Relaxed surfaces of SiGe (P63mc)

Miller indices refer to the conventional cell with roughly a = 3.9 Å, c = 6.5 Å. A slab's termination, or an adsorbate's site, needn't be the most stable one. Unless it was free, the lattice is the bulk crystal's, which may come from another functional.

A (10-10) slab (6 Ge and 6 Si atoms), relaxed in r2SCAN:
12
Lattice="3.9043 0 0 0 6.4541 0 0 0 21.7895" pbc="T T F"
Ge 1.952 2.458 6.775
Si 1.952 0.264 7.465
Si 0 3.117 8.018
Ge 0 5.526 8.05
Ge 0 2.37 10.308
Si 0 6.409 10.347
Si 1.952 3.182 11.442
Ge 1.952 5.597 11.482
Ge 1.952 2.299 13.739
Si 1.952 6.344 13.771
Si 0 3.491 14.324
Ge 0 5.685 15.015

A (10-10) slab with CO added as an adsorbate (1 C, 12 Ge, 1 O and 12 Si atoms), relaxed in r2SCAN with the first 12 atoms held:
26
Lattice="3.9043 6.4541 0 -3.9043 6.4541 0 0 0 21.7895" pbc="T T F"
Ge -1.952 8.912 5.525
Ge 1.952 8.912 5.525
Si -1.952 6.718 6.215
Si 1.952 6.718 6.215
Si 0 3.117 6.768
Ge 0 5.526 6.8
Si 0 9.571 6.768
Ge 0 11.98 6.8
Ge 0 2.37 9.058
Si 0 6.409 9.097
Ge 0 8.824 9.058
Si 0 12.863 9.097
Ge -1.948 5.602 10.24
Ge 1.948 5.602 10.24
Si -1.952 9.641 10.182
Si 1.952 9.641 10.182
Ge -1.929 8.755 12.446
Ge 1.93 8.754 12.447
Si -1.882 6.345 12.531
Si 1.882 6.345 12.531
Si 0 9.917 13.158
Si 0 3.424 13.294
Ge 0 12.147 13.639
Ge 0 5.791 13.977
C 0.013 2.684 14.993
O 0.03 2.333 16.076

A (10-10) slab with CO added as an adsorbate (1 C, 12 Ge, 1 O and 12 Si atoms), relaxed in r2SCAN with the first 12 atoms held:
26
Lattice="3.9043 6.4541 0 -3.9043 6.4541 0 0 0 21.7895" pbc="T T F"
Ge -1.952 8.912 5.525
Ge 1.952 8.912 5.525
Si -1.952 6.718 6.215
Si 1.952 6.718 6.215
Si 0 3.117 6.768
Ge 0 5.526 6.8
Si 0 9.571 6.768
Ge 0 11.98 6.8
Ge 0 2.37 9.058
Si 0 6.409 9.097
Ge 0 8.824 9.058
Si 0 12.863 9.097
Ge -1.95 5.57 10.208
Ge 1.95 5.569 10.208
Si -1.95 9.609 10.214
Si 1.95 9.609 10.214
Si -2.042 6.414 12.457
Si 2.042 6.415 12.457
Ge -2.06 8.82 12.519
Ge 2.06 8.82 12.519
Si 0 9.833 13.049
Ge 0 5.394 13.272
Ge 0 12.042 13.734
Si 0 3.039 13.972
C 0.004 6.258 15.073
O 0.008 6.719 16.108
